Relaxed crystal structures

K2MgSiO4 (Pca21), relaxed in r2SCAN:
{"group": "Pca2_1", "cell": {"a": 10.943, "b": 5.451, "c": 15.609}, "sites": [["K", "4a", 0.0118, 0.0067, 0], ["K", "4a", 0.0123, 0.505, 0.3765], ["K", "4a", 0.2351, 0.5544, 0.7529], ["K", "4a", 0.2393, 0.0461, 0.622], ["Mg", "4a", 0.0093, 0.509, 0.1272], ["Mg", "4a", 0.2396, 0.0345, 0.8749], ["Si", "4a", 0.0071, 0.0099, 0.2496], ["Si", "4a", 0.235, 0.5295, 0.503], ["O", "4a", 0.0127, 0.2797, 0.7255], ["O", "4a", 0.0226, 0.8246, 0.6644], ["O", "4a", 0.0854, 0.918, 0.8281], ["O", "4a", 0.1051, 0.4124, 0.536], ["O", "4a", 0.148, 0.0638, 0.2799], ["O", "4a", 0.1738, 0.5592, 0.0853], ["O", "4a", 0.2065, 0.3447, 0.9311], ["O", "4a", 0.2084, 0.798, 0.46]]}

K2CaSiO4 (Pca21), relaxed in r2SCAN:
{"group": "Pca2_1", "cell": {"a": 11.367, "b": 5.724, "c": 15.987}, "sites": [["K", "4a", -0.0048, 0.0236, 0], ["K", "4a", 0.0208, 0.5072, 0.3791], ["K", "4a", 0.2207, 0.5836, 0.7589], ["K", "4a", 0.24, 0.045, 0.6279], ["Ca", "4a", 0.0114, 0.5152, 0.1258], ["Ca", "4a", 0.2329, 0.0451, 0.8833], ["Si", "4a", 0.007, 0.0024, 0.2526], ["Si", "4a", 0.2401, 0.5144, 0.5133], ["O", "4a", 0.0315, 0.272, 0.7377], ["O", "4a", 0.0213, 0.85, 0.6665], ["O", "4a", 0.0698, 0.8949, 0.8316], ["O", "4a", 0.1169, 0.3659, 0.5257], ["O", "4a", 0.1473, 0.0276, 0.2755], ["O", "4a", 0.203, 0.5768, 0.1047], ["O", "4a", 0.1672, 0.3478, 0.9613], ["O", "4a", 0.2088, 0.755, 0.4625]]}

Na2CaSiO4 (P213), relaxed in r2SCAN:
{"group": "P2_13", "cell": {"a": 7.426}, "sites": [["Na", "4a", 0.4911, 0.4911, 0.4911], ["Na", "4a", 0.7208, 0.7208, 0.7208], ["Ca", "4a", 0.9624, 0.9624, 0.9624], ["Si", "4a", 0.2603, 0.2603, 0.2603], ["O", "4a", 0.1355, 0.1355, 0.1355], ["O", "12b", 0.4738, 0.2423, 0.2077]]}

Cs2CaSiO4 (Pca21), relaxed in r2SCAN:
{"group": "Pca2_1", "cell": {"a": 12.1, "b": 6.014, "c": 17.121}, "sites": [["Cs", "4a", 0.0059, -0.0003, 0], ["Cs", "4a", 0.0089, 0.5002, 0.3715], ["Cs", "4a", 0.2393, 0.5687, 0.7496], ["Cs", "4a", 0.244, 0.0563, 0.6241], ["Ca", "4a", 0.0063, 0.5024, 0.1234], ["Ca", "4a", 0.2454, 0.0447, 0.8753], ["Si", "4a", 0.0018, 0.0019, 0.2489], ["Si", "4a", 0.2382, 0.54, 0.4986], ["O", "4a", 0.012, 0.2552, 0.718], ["O", "4a", 0.0193, 0.8279, 0.6752], ["O", "4a", 0.0896, 0.9487, 0.8179], ["O", "4a", 0.121, 0.4409, 0.5334], ["O", "4a", 0.1267, 0.0401, 0.2843], ["O", "4a", 0.1691, 0.5425, 0.0687], ["O", "4a", 0.2218, 0.3793, 0.9261], ["O", "4a", 0.2184, 0.7948, 0.4664]]}

Cs2SrSiO4 (Pca21), relaxed in r2SCAN:
{"group": "Pca2_1", "cell": {"a": 12.561, "b": 6.241, "c": 16.186}, "sites": [["Cs", "4a", 0.0003, 0.0014, 0], ["Cs", "4a", 0.034, 0.5419, 0.3599], ["Cs", "4a", 0.2096, 0.582, 0.7725], ["Cs", "4a", 0.2491, 0.0513, 0.6471], ["Sr", "4a", 0.02, 0.5181, 0.1065], ["Sr", "4a", 0.2517, 0.0876, 0.9038], ["Si", "4a", -0.0027, 0.021, 0.2544], ["Si", "4a", 0.2493, 0.5251, 0.5165], ["O", "4a", -0.0027, 0.1908, 0.6949], ["O", "4a", 0.0173, 0.7663, 0.6954], ["O", "4a", 0.1059, 1.0017, 0.8168], ["O", "4a", 0.1445, 0.3642, 0.5092], ["O", "4a", 0.1057, 0.046, 0.3108], ["O", "4a", 0.2143, 0.5631, 0.112], ["O", "4a", 0.1494, 0.398, 0.9718], ["O", "4a", 0.2222, 0.7548, 0.4717]]}

Rb2BaSiO4 (P213), relaxed in r2SCAN:
{"group": "P2_13", "cell": {"a": 8.316}, "sites": [["Rb", "4a", 0.4898, 0.4898, 0.4898], ["Rb", "4a", 0.7129, 0.7129, 0.7129], ["Ba", "4a", 0.9685, 0.9685, 0.9685], ["Si", "4a", 0.2637, 0.2637, 0.2637], ["O", "4a", 0.1503, 0.1503, 0.1503], ["O", "12b", 0.4549, 0.253, 0.2116]]}

Rb2CaSiO4 (Pca21), relaxed in r2SCAN:
{"group": "Pca2_1", "cell": {"a": 11.693, "b": 5.83, "c": 16.585}, "sites": [["Rb", "4a", 0.0056, 0.0213, 0], ["Rb", "4a", 0.0101, 0.4935, 0.3772], ["Rb", "4a", 0.2386, 0.5568, 0.7563], ["Rb", "4a", 0.2429, 0.0374, 0.6261], ["Ca", "4a", 0.0136, 0.5147, 0.128], ["Ca", "4a", 0.2438, 0.0372, 0.8798], ["Si", "4a", 0.0075, 0.0206, 0.2499], ["Si", "4a", 0.2331, 0.5162, 0.5083], ["O", "4a", 0.0072, 0.7429, 0.2334], ["O", "4a", 0.0227, 0.8437, 0.6655], ["O", "4a", 0.0883, 0.9173, 0.8191], ["O", "4a", 0.1112, 0.3892, 0.5314], ["O", "4a", 0.1337, 0.1072, 0.2819], ["O", "4a", 0.1936, 0.3461, 0.9484], ["O", "4a", 0.1942, 0.5622, 0.0913], ["O", "4a", 0.2053, 0.7601, 0.4627]]}

Cs2SrSiO4 (P21/m), relaxed in r2SCAN:
{"group": "P2_1/m", "cell": {"a": 6.15, "b": 6.211, "c": 8.312, "beta": 93.09}, "sites": [["Cs", "2e", 0.7987, 0.25, 0.5037], ["Cs", "2e", 0.3455, 0.25, 0.7788], ["Sr", "2e", 0.8444, 0.25, 0.023], ["Si", "2e", 0.2822, 0.25, 0.242], ["O", "2e", 0.2983, 0.25, 0.437], ["O", "2e", 0.5244, 0.25, 0.1671], ["O", "4f", 0.1408, 0.0389, 0.1701]]}

Cs2BaSiO4 (P21/c), relaxed in r2SCAN:
{"group": "P2_1/c", "cell": {"a": 10.643, "b": 6.08, "c": 12.413, "beta": 125.27}, "sites": [["Cs", "4e", 0.0079, 0.2158, 0.3547], ["Cs", "4e", 0.2399, 0.2105, 0.2122], ["Ba", "4e", 0.4987, 0.7373, 0.3933], ["Si", "4e", 0.2699, 0.7203, 0.4951], ["O", "4e", 0.096, 0.7289, 0.457], ["O", "4e", 0.2883, 0.5223, 0.4122], ["O", "4e", 0.3134, 0.5491, 0.9524], ["O", "4e", 0.4009, 0.6647, 0.6527]]}

Cs2BaSiO4 (C2/m), relaxed in LDA:
{"group": "C2/m", "cell": {"a": 7.928, "b": 9.354, "c": 8.3, "beta": 93.53}, "sites": [["Cs", "4g", 0, 0.2197, 0], ["Cs", "4i", 0.3326, 0, 0.263], ["Ba", "4h", 0, 0.2049, 0.5], ["Si", "4i", 0.2337, 0, 0.7486], ["O", "4i", 0.0263, 0, 0.7107], ["O", "4i", 0.2824, 0, 0.94], ["O", "8j", 0.1963, 0.3552, 0.3393]]}

Rb2BaSiO4 (C2/m), relaxed in LDA:
{"group": "C2/m", "cell": {"a": 7.703, "b": 9, "c": 8.307, "beta": 95.32}, "sites": [["Rb", "4g", 0, 0.2234, 0], ["Rb", "4i", 0.3265, 0, 0.2573], ["Ba", "4h", 0, 0.2093, 0.5], ["Si", "4i", 0.2319, 0, 0.7619], ["O", "4i", 0.0193, 0, 0.7116], ["O", "4i", 0.2745, 0, 0.9551], ["O", "8j", 0.1919, 0.3503, 0.3222]]}

Cs2BaSiO4 (C2/m), relaxed in r2SCAN:
{"group": "C2/m", "cell": {"a": 8.082, "b": 9.672, "c": 8.486, "beta": 92.49}, "sites": [["Cs", "4g", 0, 0.214, 0], ["Cs", "4i", 0.3367, 0, 0.2584], ["Ba", "4h", 0, 0.2029, 0.5], ["Si", "4i", 0.2337, 0, 0.7426], ["O", "4i", 0.0294, 0, 0.7095], ["O", "4i", 0.2821, 0, 0.9298], ["O", "8j", 0.1969, 0.3595, 0.3448]]}

Cs2BaSiO4 (P213), relaxed in r2SCAN:
{"group": "P2_13", "cell": {"a": 8.606}, "sites": [["Cs", "4a", 0.4868, 0.4868, 0.4868], ["Cs", "4a", 0.7181, 0.7181, 0.7181], ["Ba", "4a", 0.9777, 0.9777, 0.9777], ["Si", "4a", 0.2598, 0.2598, 0.2598], ["O", "4a", 0.1497, 0.1497, 0.1497], ["O", "12b", 0.4404, 0.2665, 0.1948]]}

Cs2BaSiO4 (Cmce), relaxed in r2SCAN:
{"group": "Cmce", "cell": {"a": 9.609, "b": 8.161, "c": 16.909}, "sites": [["Cs", "8e", 0.25, 0.9452, 0.25], ["Cs", "8f", 0, 0.3326, 0.8813], ["Ba", "8d", 0.2074, 0, 0], ["Si", "8f", 0, 0.2133, 0.1226], ["O", "8f", 0, 0.0159, 0.0998], ["O", "8f", 0, 0.2411, 0.2175], ["O", "16g", 0.3585, 0.2079, 0.919]]}
